Relaxed structures from a DFT study of gaseous C2H3Cl; name: chloroethylene

They can include metastable forms and fragments. An ion may have rearranged or come apart. Learned potentials proposed many of the starting structures.

The neutral form of the molecule with SMILES C=CCl (2 C, 1 Cl and 3 H atoms, singlet), relaxed in ωB97X-D3(BJ):
6
pbc="F F F"
C -0.703 -0.222 -0.036
C 0.499 0.321 0.014
Cl 1.946 -0.607 0.186
H -1.574 0.414 -0.145
H -0.85 -1.293 0.029
H 0.682 1.387 -0.048

The cation of the molecule with SMILES C=CCl (2 C, 1 Cl and 3 H atoms, charge +1, doublet), relaxed in ωB97X-D3(BJ):
6
pbc="F F F"
C -0.723 -0.219 -0.032
C 0.563 0.321 0.014
Cl 1.874 -0.641 0.178
H -1.579 0.441 -0.143
H -0.88 -1.292 0.04
H 0.745 1.39 -0.057

The anion of the molecule with SMILES C=CCl (2 C, 1 Cl and 3 H atoms, charge -1, doublet), relaxed in ωB97X-D3(BJ):
6
pbc="F F F"
C -0.696 0.06 0.888
C -0.298 -0.492 -0.227
Cl 2.244 0.179 -2.425
H -0.18 0.933 1.3
H -1.547 -0.311 1.46
H 0.478 -0.37 -0.996

The neutral form of the molecule with SMILES [CH]=CCl (2 C, 1 Cl and 2 H atoms, doublet), relaxed in ωB97X-D3(BJ):
5
pbc="F F F"
C 0.915 -0.267 -0.068
C -0.382 -0.241 -0.043
Cl -1.282 1.23 0.269
H 1.771 0.377 0.048
H -1.022 -1.099 -0.206

The cation of the molecule with SMILES [CH]=CCl (2 C, 1 Cl and 2 H atoms, charge +1, singlet), relaxed in ωB97X-D3(BJ):
5
pbc="F F F"
C 0.419 -0.361 0.233
C -0.469 0.403 -0.261
Cl -1.557 1.34 -0.866
H 1.429 0.017 0.412
H 0.178 -1.398 0.481

The anion of the molecule with SMILES [CH]=CCl (2 C, 1 Cl and 2 H atoms, charge -1, singlet), relaxed in ωB97X-D3(BJ):
5
pbc="F F F"
C -1.258 -0.608 0.084
C -0.173 -0.096 0.019
Cl 2.839 1.39 -0.198
H -2.221 -1.059 0.139
H 0.813 0.374 -0.043

The neutral form of the molecule with SMILES C=[C]Cl (2 C, 1 Cl and 2 H atoms, doublet), relaxed in ωB97X-D3(BJ):
5
pbc="F F F"
C -0.571 -0.057 -0.119
C 0.618 -0.448 0.265
Cl 2.109 0.291 0.418
H -0.756 0.968 -0.436
H -1.4 -0.754 -0.127

The anion of the molecule with SMILES C=[C]Cl (2 C, 1 Cl and 2 H atoms, charge -1, singlet), relaxed in ωB97X-D3(BJ):
5
pbc="F F F"
C -0.531 -0.09 -0.096
C 0.575 -0.729 0.318
Cl 2.009 0.541 0.312
H -0.606 0.961 -0.385
H -1.447 -0.682 -0.149
